Crystal record: Ba2HgS2Br2 (C2/m)

Ba2HgS2Br2 was derived from Ba2HgO2Br2 (C2/m; itself a constructed crystal) by replacing O by S.

How was it computed?
Our DFT code relaxed the cell in HSE06, with our DFT code's soft PAW datasets, plane waves to 420 eV, Gaussian smearing of 0.02 eV. A copy was also relaxed with r2SCAN (our DFT code) and the hybrid HISS+SOC (our DFT code).

Computing times, on virtual CPUs of a shared AMD EPYC server
Method | k-points | One run
HSE06 (our DFT code) | 6×6×4 | 50 s on 4 CPUs
r2SCAN (our DFT code) | 6×6×4 | 67 s on 1 CPU
mBEEF (VASP) | 6×6×4 | not given
HISS+SOC (our DFT code) | 4×4×2 | 2.1 min on 4 CPUs
One run is the wall time to compute the 7-atom cell from scratch, at fixed geometry with those k-points, plus any analysis of its bands, orbitals and charges, which differs between methods. Semilocal runs correct the energies, forces and stresses of HISS+SOC (our DFT code) for a coarse k-mesh, and a single run's time leaves them out.

The cell's proportions changed by 28% as it relaxed. The formation energy's elemental references include the Br2 molecule and the S8 molecule. HISS is a doubly range-separated hybrid on PBE, with exact exchange only at middle range.

Where are the atoms?
The crystal is monoclinic (C2/m). Its primitive cell in POSCAR format:
Ba2HgS2Br2
1.0
-3.3336 -2.4213 -6.8444
-3.3336 2.4213 -6.8444
8.4321 0 0.1833
S Br Ba Hg
2 2 2 1
Direct
0.1593 0.1593 0.0326
0.8407 0.8407 0.9674
0.3802 0.3802 0.5632
0.6198 0.6198 0.4368
0.2224 0.2224 0.7285
0.7776 0.7776 0.2715
0 0 0

What is known of its stability?
At 0 K, HSE06 finds no imaginary vibration at the zone centre, though local-orbital PBEsol in the program CP2K finds almost no stiffness against one strain.

What does the calculation predict?
Property | Method and value
Band gap (eV) | HSE06 gives 3.99, r2SCAN gives 3.32, HISS+SOC gives 4.56
Formation energy (eV/atom) | HSE06 gives −1.805, r2SCAN gives −1.884
Volume per atom (Å³) | HSE06 gives 39.50, r2SCAN gives 37.84, HISS+SOC gives 38.65
Bulk modulus (GPa) | HISS+SOC gives 11
Harmonic-mean electron mass (m_e) | r2SCAN gives 0.553, HISS+SOC gives 0.506
Shear modulus (GPa) | HISS+SOC gives 4

In HSE06 the gap is indirect.